Relaxed surfaces of SiGe3S8 (I-4)

Miller indices refer to the conventional cell with roughly a = 10.9 Å, c = 19.0 Å. A slab's termination, or an adsorbate's site, needn't be the most stable one. Unless it was free, the lattice is the bulk crystal's, which may come from another functional.

A (101) slab (24 Ge, 64 S and 8 Si atoms), relaxed in r2SCAN+rVV10 with the first 69 atoms held:
96
Lattice="11.0373 0 0 -5.5187 10.8293 0 0 0 36.227" pbc="T T F"
Ge 1.42 8.671 11.319
S 0 6.959 11.452
S 8.681 1.793 11.601
S 3.28 1.883 11.558
S 5.519 7.357 11.688
Si 6.869 5.704 11.862
Ge 4.531 0.152 12.185
S -2.598 9.458 12.459
S 5.869 3.946 12.574
S 0.335 3.734 12.921
Ge -1.42 7.665 13.018
S 2.598 9.043 13.159
Ge -1.046 2.06 13.363
S -2.841 6.021 13.498
S 0 0.149 13.833
S 5.519 0.638 14.122
S 2.757 5.598 14.322
Ge 0.987 9.535 14.627
S 8.426 2.552 14.867
Ge 1.378 3.959 14.874
S -0.407 7.852 15
S 5.159 7.732 15.293
S 2.611 2.211 15.443
Ge 1.046 0.656 15.734
Ge 4.137 5.894 16.027
S 5.519 4.153 16.204
S -3.163 9.812 16.346
S 2.239 9.817 16.447
S 0 4.636 16.49
Ge -1.378 2.894 16.673
Ge 6.559 8.141 16.961
S -2.911 6.582 17.225
S -0.335 1.072 17.415
S 5.168 0.87 17.767
Ge 6.9 4.834 17.817
S 2.911 6.215 17.843
Si 0.993 10.092 18.152
S 8.28 3.197 18.376
S 0 8.257 18.635
S 5.519 8.648 18.867
S 2.841 2.678 19.143
Ge 4.479 6.733 19.338
S 2.501 10.572 19.599
Si 4.168 1.091 19.651
S 5.878 5.074 19.78
S 0.407 4.875 20.027
S -2.501 10.215 20.202
Si -0.993 8.716 20.476
Ge 1.42 3.047 20.815
S 0 1.334 20.949
S 3.163 6.997 21.098
S -2.239 7.088 21.054
S 5.519 1.732 21.184
Si 6.869 0.079 21.359
Ge -0.987 5.357 21.681
S 8.44 3.833 21.956
S 0.351 9.151 22.07
S 5.853 8.939 22.417
Ge 9.618 2.041 22.514
S 2.598 3.418 22.656
Ge 4.473 7.265 22.86
S 8.196 0.396 22.995
S 5.519 5.353 23.329
S 0 5.843 23.619
S -2.761 10.803 23.818
Ge 0.987 3.91 24.124
S 2.907 7.757 24.364
Ge -4.141 9.164 24.371
S -0.407 2.228 24.497
S 7.563 4.485 6.883
S 5.167 6.456 8.276
Si 6.547 4.84 8.624
S 5.53 3.012 9.163
S 2.856 8.309 9.661
S 8.024 5.357 10.12
Si 4.183 6.701 10.14
S 0.43 10.514 10.541
S 3.021 5.007 10.721
Si 4.531 3.504 10.96
S 5.116 2.14 24.841
S -2.926 7.423 24.998
Ge 6.545 5.862 25.239
Ge 4.115 0.28 25.554
S -0.008 9.379 25.734
S 7.88 4.199 25.839
S 5.51 9.836 25.995
Ge 4.135 8.097 26.173
Ge 6.561 2.53 26.475
S 8.121 0.968 26.764
S 5.129 6.245 26.904
S 2.895 0.623 27.379
Ge 1.366 10.054 27.352
S 2.752 8.397 27.882
S 5.563 3.051 28.397
Ge 4.464 1.165 28.885
S 0.333 10.294 29.306

A (100) slab (24 Ge, 64 S and 8 Si atoms), relaxed in r2SCAN+rVV10:
96
Lattice="11.0373 0 0 0 18.6353 0 0 0 24.9334" pbc="T T F"
S 8.917 6.721 6.833
S 0.374 9.265 7.01
S 2.049 16.209 7.042
S 5.908 4.599 7.125
S 5.153 14.103 7.081
S 10.674 18.603 7.25
S 2.76 11.693 7.269
S 8.372 2.244 7.462
Ge 9.92 7.973 8.143
Si 1.086 17.382 8.328
Ge 4.668 5.628 8.549
Ge 1.341 10.5 8.535
Ge 4.064 12.817 8.638
Ge 6.347 15.096 8.568
Si 9.723 1.139 8.717
Ge 6.998 3.399 8.747
S 8.452 9.331 9.235
S 2.906 4.62 9.278
S 8.111 14.092 9.29
S 2.478 0.064 9.377
S 5.521 11.425 9.596
S 0.02 11.96 9.59
S 5.542 2.001 9.698
S 10.988 2.534 9.744
S 0.01 6.728 9.694
S 5.488 7.242 9.72
S 5.463 16.664 9.75
S 0.033 16.17 9.823
S 2.612 9.361 9.972
S 8.534 0.011 10.098
S 8.143 4.706 10.113
S 2.871 14.027 10.053
Ge 9.666 10.531 10.595
Si 1.322 1.195 10.711
Ge 4.126 3.357 10.745
Ge 6.878 12.781 10.715
Ge 1.035 8.153 11
Si 10.058 17.504 11.092
Ge 6.56 5.841 11.178
Ge 4.398 15.197 11.16
S 2.626 2.331 11.994
S 8.343 11.724 11.96
S 10.724 9.425 12.226
S 0.313 0.104 12.263
S 5.099 4.617 12.31
S 5.891 14.013 12.287
S 2.384 7.089 12.447
S 7.786 7.127 12.48
S 3.135 16.406 12.487
S 8.77 16.444 12.453
S 10.665 4.695 12.647
S 0.419 13.934 12.623
S 5.832 0.107 12.708
S 5.206 9.421 12.671
S 2.892 11.649 12.94
S 8.213 2.406 12.974
Ge 1.121 5.88 13.774
Si 6.498 8.187 13.841
Ge 9.996 15.158 13.756
Ge 4.484 17.471 13.933
Ge 9.678 3.463 14.218
Si 4.197 10.512 14.223
Ge 1.393 12.675 14.188
Ge 6.89 1.213 14.338
S 8.022 9.329 14.836
S 8.413 14.024 14.821
S 2.647 4.71 14.88
S 2.907 0.043 14.961
S 5.485 6.853 15.11
S 0.056 7.346 15.184
S 11.014 11.318 15.235
S 5.568 11.851 15.19
S 5.509 16.045 15.239
S 0.03 16.56 15.214
S 11.035 2.107 15.337
S 5.498 2.643 15.344
S 8.445 4.774 15.643
S 3.041 9.382 15.556
S 8.104 0.014 15.698
S 2.613 13.937 15.655
Si 6.833 10.456 16.216
Ge 9.558 12.717 16.186
Ge 1.454 3.499 16.296
Ge 4.177 1.183 16.398
Ge 10.209 5.779 16.365
Ge 0.851 14.946 16.384
Si 4.432 8.064 16.606
Ge 6.636 17.291 16.79
S 8.184 11.561 17.471
S 2.758 2.375 17.665
S 5.882 9.286 17.683
S 10.648 13.917 17.808
S 0.365 4.786 17.852
S 3.47 6.891 17.891
S 5.144 18.583 17.924
S 7.639 16.039 18.1

A (101) slab (24 Ge, 64 S and 8 Si atoms), relaxed in r2SCAN+rVV10 with the first 60 atoms held:
96
Lattice="11.0373 0 0 -5.5187 10.8293 0 0 0 34.9726" pbc="T T F"
S 5.168 6.495 11.797
Ge -4.137 10.459 11.846
S 8.43 1.011 11.873
Si 6.511 4.888 12.182
S -2.757 8.821 12.405
S 5.519 3.053 12.664
S 0 3.444 12.896
S 2.841 8.303 13.172
Ge 9.997 1.529 13.367
S 8.019 5.368 13.628
Si 4.168 6.715 13.68
S -5.159 10.699 13.81
S 0.407 10.5 14.056
S 3.018 5.01 14.231
Si 4.526 3.511 14.506
Ge 1.42 8.671 14.845
S 0 6.959 14.978
S 8.681 1.793 15.127
S 3.28 1.883 15.083
S 5.519 7.357 15.214
Si 6.869 5.704 15.388
Ge 4.531 0.152 15.71
S -2.598 9.458 15.985
S 5.869 3.946 16.1
S 0.335 3.734 16.447
Ge -1.42 7.665 16.544
S 2.598 9.043 16.685
Ge -1.046 2.06 16.889
S -2.841 6.021 17.024
S 0 0.149 17.358
S 5.519 0.638 17.648
S 2.757 5.598 17.848
Ge 0.987 9.535 18.153
S 8.426 2.552 18.393
Ge 1.378 3.959 18.4
S -0.407 7.852 18.526
S 5.159 7.732 18.819
S 2.611 2.211 18.969
Ge 1.046 0.656 19.26
Ge 4.137 5.894 19.553
S 5.519 4.153 19.73
S -3.163 9.812 19.872
S 0 4.636 20.016
S 2.239 9.817 19.973
Ge -1.378 2.894 20.199
Ge 6.559 8.141 20.487
S -2.911 6.582 20.751
S -0.335 1.072 20.941
S 5.168 0.87 21.293
Ge 6.9 4.834 21.342
S 2.911 6.215 21.369
Si 0.993 10.092 21.678
S 8.28 3.197 21.902
S 0 8.257 22.161
S 5.519 8.648 22.393
S 2.841 2.678 22.668
Ge 4.479 6.733 22.864
S 2.501 10.572 23.124
Si 4.168 1.091 23.177
S 5.878 5.074 23.306
S 0.374 9.298 6.912
Ge -0.937 7.654 7.529
S 0.049 5.736 7.871
S 8.29 0.399 8.339
S -2.598 8.198 8.841
Ge 1.414 9.576 8.902
S -0.353 2.533 9.317
S 2.642 7.819 9.45
Ge 1.094 6.265 9.817
Ge 9.664 0.707 10.069
S 5.509 9.779 10.233
S 2.393 4.578 10.386
S 7.502 4.564 10.415
S 0.004 10.26 10.474
Ge -1.374 8.519 10.711
Ge 1.039 2.923 11.002
S 2.61 1.363 11.224
S -0.368 6.667 11.419
S 0.463 4.895 23.576
S -2.501 10.229 23.765
Si -0.991 8.727 23.992
Ge 1.406 3.019 24.323
S -0.032 1.322 24.49
S -2.259 7.104 24.564
S 5.525 1.728 24.71
S 3.435 7.081 24.703
Si 6.856 0.061 24.872
Ge -1.008 5.367 25.154
S 8.415 3.86 25.48
S 0.355 9.132 25.593
Ge 9.569 2.049 26.019
S 2.583 3.309 26.217
S 8.17 0.397 26.526
S 0.004 5.858 27.114
Ge 0.911 3.902 27.507
S -0.48 2.287 28.037

A (301) slab (36 Ge, 96 S and 12 Si atoms), relaxed in r2SCAN+rVV10 with the first 92 atoms held:
144
Lattice="11.0373 0 0 -5.5187 28.4926 0 0 0 29.4521" pbc="T T F"
Ge 6.896 0.313 11.029
S 5.168 8.575 11.177
S -2.921 22.817 11.327
S 0 24.866 11.317
S 5.519 25.423 11.427
Ge 9.656 2.521 11.471
S -2.611 27.476 11.491
Ge 1.04 4.951 11.602
Ge 4.099 21.47 11.653
S 2.841 10.738 11.871
S 0.407 13.104 11.972
Si 6.511 7.188 12.076
S 2.611 27.347 12.148
S 0 0.939 12.219
S -2.239 15.532 12.204
S 5.519 1.489 12.327
S 3.163 15.461 12.275
S 2.608 3.569 12.371
S 0.351 17.816 12.474
Ge -4.531 23.769 12.548
S 2.678 20.08 12.654
Si 4.168 9.411 12.879
S 5.853 17.732 12.872
Ge 1.046 25.978 12.941
S 8.43 3.429 13.077
S 5.519 5.618 13.142
Ge -1.378 28.4 13.081
S 0 6.064 13.23
S 8.019 8.122 13.279
Ge 1.42 11.643 13.325
Ge -0.987 14.109 13.372
Ge 1.381 2.119 13.512
S 5.112 22.308 13.46
S -2.761 19.956 13.571
Ge 4.473 16.301 13.847
S -0.36 22.292 13.776
S 3.018 7.987 13.967
S 0 10.073 14.022
S 5.519 10.526 14.111
S 8.44 12.764 14.138
S 2.356 24.603 14.076
S -3.28 24.642 14.169
Ge 9.997 4.416 14.313
S -0.335 26.93 14.387
S 2.761 0.761 14.585
Ge 6.896 18.595 14.639
Si 4.526 6.665 14.725
Si 6.869 9.026 14.827
S 5.168 26.857 14.787
S 2.598 12.607 14.937
S 5.519 14.655 14.927
S 0 15.213 15.037
S 2.907 17.266 15.101
Ge -1.381 20.804 15.08
Ge 1.04 23.233 15.212
S 0.36 2.999 15.283
Ge -1.42 11.26 15.263
S 8.36 0.527 15.481
S 5.925 2.894 15.582
Si -4.526 25.47 15.685
S 3.28 5.322 15.813
S -2.907 17.136 15.758
S 0 19.221 15.828
S 8.681 5.251 15.885
S 5.519 19.772 15.937
S 2.608 21.851 15.981
S 5.869 7.606 16.084
Ge 0.987 13.559 16.157
S 8.196 9.87 16.264
S 0.335 7.522 16.481
Si 4.168 27.693 16.489
Ge 6.564 15.768 16.55
Ge 4.141 18.19 16.69
S -2.608 21.712 16.686
S 5.519 23.901 16.752
S 0 24.347 16.84
Ge 6.938 1.433 16.935
S -3.018 26.405 16.889
Ge 4.531 3.899 16.981
S -0.407 12.097 17.069
Ge 1.381 20.401 17.121
S 2.757 9.746 17.181
S 5.159 12.082 17.386
Ge -1.046 6.091 17.457
S 3.018 26.269 17.577
S 0 28.355 17.631
S 0 0.316 17.721
S 2.921 2.554 17.748
S 7.875 14.393 17.685
Ge -1.04 22.698 17.923
S 5.184 16.72 17.996
S 2.761 19.043 18.194
S 2.034 16.463 6.876
S -0.357 18.77 7.573
S -2.655 20.95 8.244
Si 1.048 17.338 8.407
S 5.927 23.365 8.355
S -2.13 25.525 8.554
Si -1.32 19.588 9.257
S 0.359 27.924 9.28
S 0.01 15.819 9.553
S 2.502 18.36 9.658
Ge -4.045 21.815 9.717
S 8.287 1.675 9.954
Ge 4.689 24.071 9.951
S -0.322 4.01 10.149
Ge -1.115 26.449 10.148
S 5.48 20.316 10.338
S -2.5 18.207 10.373
S 7.499 6.257 10.547
S -0.023 20.733 10.532
S 2.887 23.01 10.47
Si -0.979 16.861 11.094
Si 1.349 19.216 11.192
Ge 1.4 8.322 18.268
Si 4.439 24.844 18.375
Si -4.221 27.256 18.444
S -0.003 4.449 18.499
S 8.15 2.368 18.619
Ge 4.178 10.531 18.649
S 5.556 4.996 18.689
S 8.44 7.06 18.74
Ge 4.04 0.999 18.835
Ge 6.607 12.985 18.777
S 0.313 21.255 18.905
S 2.614 6.904 19.41
S 3.462 23.443 19.438
Ge 6.359 3.171 19.522
S 5.552 8.984 19.472
S 0.008 9.522 19.554
S 8.165 11.649 19.63
S 5.865 25.85 19.689
S -2.866 28.125 19.877
Ge 1.142 5.375 20.215
Ge -1.299 7.895 20.337
S 2.947 11.479 20.323
S 5.56 14.123 20.459
S 5.122 1.864 20.687
Ge 6.978 10.137 20.726
S 2.157 3.915 21.306
Ge 4.641 12.369 21.345
S -0.316 6.413 21.617
S 8.328 8.797 21.835
S 5.908 11.062 22.519

A (301) slab (36 Ge, 96 S and 12 Si atoms), relaxed in r2SCAN+rVV10 with the first 92 atoms held:
144
Lattice="11.0373 0 0 -5.5187 28.4926 0 0 0 29.4521" pbc="T T F"
Ge 6.896 0.313 11.029
S 5.168 8.575 11.177
S -2.921 22.817 11.327
S 0 24.866 11.317
S 5.519 25.423 11.427
Ge 9.656 2.521 11.471
S -2.611 27.476 11.491
Ge 1.04 4.951 11.602
Ge 4.099 21.47 11.653
S 2.841 10.738 11.871
S 0.407 13.104 11.972
Si 6.511 7.188 12.076
S 2.611 27.347 12.148
S 0 0.939 12.219
S -2.239 15.532 12.204
S 5.519 1.489 12.327
S 3.163 15.461 12.275
S 2.608 3.569 12.371
S 0.351 17.816 12.474
Ge -4.531 23.769 12.548
S 2.678 20.08 12.654
Si 4.168 9.411 12.879
S 5.853 17.732 12.872
Ge 1.046 25.978 12.941
S 8.43 3.429 13.077
S 5.519 5.618 13.142
Ge -1.378 28.4 13.081
S 0 6.064 13.23
S 8.019 8.122 13.279
Ge 1.42 11.643 13.325
Ge -0.987 14.109 13.372
Ge 1.381 2.119 13.512
S 5.112 22.308 13.46
S -2.761 19.956 13.571
Ge 4.473 16.301 13.847
S -0.36 22.292 13.776
S 3.018 7.987 13.967
S 0 10.073 14.022
S 5.519 10.526 14.111
S 8.44 12.764 14.138
S 2.356 24.603 14.076
S -3.28 24.642 14.169
Ge 9.997 4.416 14.313
S -0.335 26.93 14.387
S 2.761 0.761 14.585
Ge 6.896 18.595 14.639
Si 4.526 6.665 14.725
Si 6.869 9.026 14.827
S 5.168 26.857 14.787
S 2.598 12.607 14.937
S 5.519 14.655 14.927
S 0 15.213 15.037
S 2.907 17.266 15.101
Ge -1.381 20.804 15.08
Ge 1.04 23.233 15.212
S 0.36 2.999 15.283
Ge -1.42 11.26 15.263
S 8.36 0.527 15.481
S 5.925 2.894 15.582
Si -4.526 25.47 15.685
S 3.28 5.322 15.813
S -2.907 17.136 15.758
S 0 19.221 15.828
S 8.681 5.251 15.885
S 5.519 19.772 15.937
S 2.608 21.851 15.981
S 5.869 7.606 16.084
Ge 0.987 13.559 16.157
S 8.196 9.87 16.264
S 0.335 7.522 16.481
Si 4.168 27.693 16.489
Ge 6.564 15.768 16.55
Ge 4.141 18.19 16.69
S -2.608 21.712 16.686
S 5.519 23.901 16.752
S 0 24.347 16.84
Ge 6.938 1.433 16.935
S -3.018 26.405 16.889
Ge 4.531 3.899 16.981
S -0.407 12.097 17.069
Ge 1.381 20.401 17.121
S 2.757 9.746 17.181
S 5.159 12.082 17.386
Ge -1.046 6.091 17.457
S 3.018 26.269 17.577
S 0 28.355 17.631
S 0 0.316 17.721
S 2.921 2.554 17.748
S 7.875 14.393 17.685
Ge -1.04 22.698 17.923
S 5.184 16.72 17.996
S 2.761 19.043 18.194
S 2.024 16.462 6.873
S -0.36 18.773 7.571
S -2.656 20.954 8.244
Si 1.043 17.342 8.408
S 5.919 23.362 8.355
S -2.143 25.506 8.574
Si -1.32 19.592 9.259
S 0.358 27.922 9.28
S 0.008 15.822 9.551
S 2.499 18.366 9.654
Ge -4.045 21.814 9.719
S 8.285 1.675 9.955
Ge 4.689 24.067 9.957
S -0.329 4.01 10.151
Ge -1.113 26.451 10.151
S 5.478 20.316 10.337
S -2.499 18.21 10.373
S -0.022 20.737 10.532
S 2.884 23.014 10.474
S 7.505 6.247 10.551
Si -0.98 16.862 11.096
Si 1.348 19.217 11.193
Ge 1.396 8.334 18.267
Si 4.446 24.852 18.373
Si -4.218 27.26 18.444
S -0.003 4.447 18.498
S 8.152 2.373 18.614
S 5.548 4.996 18.694
S 8.436 7.056 18.734
Ge 4.165 10.55 18.664
Ge 4.042 1.002 18.835
Ge 6.592 12.995 18.792
S 0.325 21.263 18.906
S 2.61 6.908 19.409
S 3.471 23.444 19.439
Ge 6.361 3.173 19.518
S 5.542 8.997 19.471
S 0 9.527 19.551
S 8.154 11.654 19.632
S 5.867 25.852 19.689
S -2.864 28.129 19.878
Ge 1.129 5.393 20.211
Ge -1.314 7.907 20.334
S 2.934 11.495 20.313
S 5.558 14.134 20.456
S 5.13 1.862 20.686
Ge 6.956 10.155 20.736
S 2.16 3.915 21.284
Ge 4.59 12.418 21.406
S -0.326 6.419 21.61
S 8.314 8.801 21.829
S 5.896 11.067 22.519

A (112) slab (24 Ge, 64 S and 8 Si atoms), relaxed in r2SCAN+rVV10 with the first 48 atoms held:
96
Lattice="12.1544 0 0 0 15.6092 0 0 0 28.2768" pbc="T T F"
Ge 5.121 0.235 11.76
Ge 8.215 1.714 11.81
Ge 2.144 2.19 11.807
Ge 11.197 3.661 11.757
Ge 1.834 5.615 12.177
Ge 7.913 13.896 12.17
S 0.043 1.804 12.435
S 6.153 5.788 12.372
S 0.038 13.831 12.378
S 3.035 0.284 12.494
S 6.119 2.083 12.46
S 9.112 3.616 12.497
S 11.875 5.492 12.828
S 9.06 7.805 12.824
S 5.862 9.325 12.775
S 5.796 13.999 12.807
S 9.142 0 12.892
S 3.068 3.902 12.895
S 2.667 7.521 12.933
S 11.889 10.158 12.874
S 3.074 11.707 12.9
S 8.747 11.993 12.932
Si 6.975 7.551 13.238
Ge 0.904 12.013 13.303
Ge 2.311 7.57 15.116
Ge 8.385 11.948 15.115
S 6.655 7.494 15.344
S 6.2 3.902 15.519
S 0.133 7.805 15.527
S 6.206 11.707 15.524
S 0.587 12.133 15.503
S 0.214 0 15.595
S 9.606 5.451 15.6
S 3.46 9.414 15.596
S 9.558 10.117 15.595
S 3.44 14.089 15.667
S 6.108 0.31 15.997
S 9.17 1.778 15.986
S 3.094 2.016 16.024
S 0.188 3.476 15.978
S 3.175 5.721 15.975
S 9.227 13.805 15.981
Ge 7.474 5.604 16.187
Si 1.399 13.952 16.257
Si 1.074 1.657 16.645
Si 4.091 0.253 16.681
Ge 7.082 2.2 16.656
Ge 10.233 3.597 16.676
S 7.481 15.119 6.929
Ge 7.321 15.39 8.991
S 5.565 4.414 9.3
Ge 1.223 4.09 9.434
S 2.403 2.289 9.544
S 11.226 3.941 9.486
S 8.495 1.602 9.637
S 5.201 7.821 9.62
S 11.152 11.639 9.563
S 2.394 13.204 9.59
S 5.133 15.6 9.573
S 8.398 6.284 9.659
S 2.123 5.98 9.944
S 11.08 8.07 9.987
S 2.026 9.558 9.972
S 5.216 11.3 10.005
S 8.196 13.559 10.012
S 8.106 9.821 10.065
Si 6.306 6.031 10.221
Ge 0.356 13.14 10.33
Si 9.045 8.007 10.686
Si 6.077 9.433 10.652
Ge 12.1 9.905 10.69
Ge 3.124 11.345 10.706
Ge 6.148 11.425 17.728
Ge 0.184 7.978 17.76
Ge 3.214 9.492 17.808
Ge 9.281 9.887 17.771
Ge 8.908 13.1 18.012
Ge 3.036 5.964 18.221
S 1.128 13.6 18.326
S 7.158 5.993 18.374
S 1.105 9.894 18.408
S 10.228 8.054 18.519
S 7.194 9.615 18.478
S 4.085 11.46 18.465
S 0.817 1.506 18.73
S 0.861 6.184 18.818
S 6.925 13.302 18.823
S 4.045 15.605 18.779
S 6.89 2.285 18.876
S 10.2 3.922 18.903
S 4.158 7.834 18.879
S 10.266 11.668 18.859
Ge 8.03 4.142 19.174
S 3.845 4.286 19.172
Si 1.951 15.364 19.322
S 1.788 15.054 21.296

A (112) slab (24 Ge, 64 S and 8 Si atoms), relaxed in r2SCAN+rVV10 with the first 48 atoms held:
96
Lattice="12.1544 0 0 0 15.6092 0 0 0 28.2768" pbc="T T F"
Ge 5.121 0.235 11.76
Ge 8.215 1.714 11.81
Ge 2.144 2.19 11.807
Ge 11.197 3.661 11.757
Ge 1.834 5.615 12.177
Ge 7.913 13.896 12.17
S 0.043 1.804 12.435
S 6.153 5.788 12.372
S 0.038 13.831 12.378
S 3.035 0.284 12.494
S 6.119 2.083 12.46
S 9.112 3.616 12.497
S 11.875 5.492 12.828
S 9.06 7.805 12.824
S 5.862 9.325 12.775
S 5.796 13.999 12.807
S 9.142 0 12.892
S 3.068 3.902 12.895
S 2.667 7.521 12.933
S 11.889 10.158 12.874
S 3.074 11.707 12.9
S 8.747 11.993 12.932
Si 6.975 7.551 13.238
Ge 0.904 12.013 13.303
Ge 2.311 7.57 15.116
Ge 8.385 11.948 15.115
S 6.655 7.494 15.344
S 6.2 3.902 15.519
S 0.133 7.805 15.527
S 6.206 11.707 15.524
S 0.587 12.133 15.503
S 0.214 0 15.595
S 9.606 5.451 15.6
S 3.46 9.414 15.596
S 9.558 10.117 15.595
S 3.44 14.089 15.667
S 6.108 0.31 15.997
S 9.17 1.778 15.986
S 3.094 2.016 16.024
S 0.188 3.476 15.978
S 3.175 5.721 15.975
S 9.227 13.805 15.981
Ge 7.474 5.604 16.187
Si 1.399 13.952 16.257
Si 1.074 1.657 16.645
Si 4.091 0.253 16.681
Ge 7.082 2.2 16.656
Ge 10.233 3.597 16.676
S 7.476 15.131 6.934
Ge 7.318 15.392 9.009
S 5.574 4.416 9.31
Ge 1.222 4.09 9.419
S 2.399 2.285 9.546
S 11.223 3.94 9.49
S 8.492 1.608 9.634
S 5.2 7.82 9.621
S 11.151 11.631 9.562
S 2.392 13.197 9.585
S 5.134 15.602 9.571
S 8.401 6.291 9.658
S 2.126 5.976 9.947
S 11.093 8.067 10.007
S 2.026 9.556 9.985
S 5.211 11.295 10.006
S 8.204 13.564 10.01
S 8.106 9.823 10.064
Si 6.318 6.049 10.228
Ge 0.306 13.243 10.267
Si 9.056 8.015 10.686
Si 6.077 9.439 10.652
Ge 12.098 9.929 10.684
Ge 3.106 11.363 10.699
Ge 6.148 11.426 17.727
Ge 0.178 7.983 17.757
Ge 3.212 9.494 17.805
Ge 9.277 9.888 17.77
Ge 8.909 13.106 18.014
Ge 3.023 5.977 18.213
S 1.129 13.61 18.331
S 7.149 5.986 18.374
S 1.105 9.893 18.414
S 10.221 8.054 18.515
S 7.191 9.615 18.477
S 4.085 11.458 18.468
S 0.822 1.513 18.734
S 4.048 0.002 18.781
S 0.854 6.188 18.818
S 6.924 13.3 18.825
S 6.882 2.288 18.875
S 10.203 3.915 18.898
S 4.155 7.834 18.88
S 10.263 11.667 18.859
Ge 8.031 4.142 19.196
S 3.82 4.282 19.166
Si 1.955 15.369 19.316
S 1.801 15.078 21.303
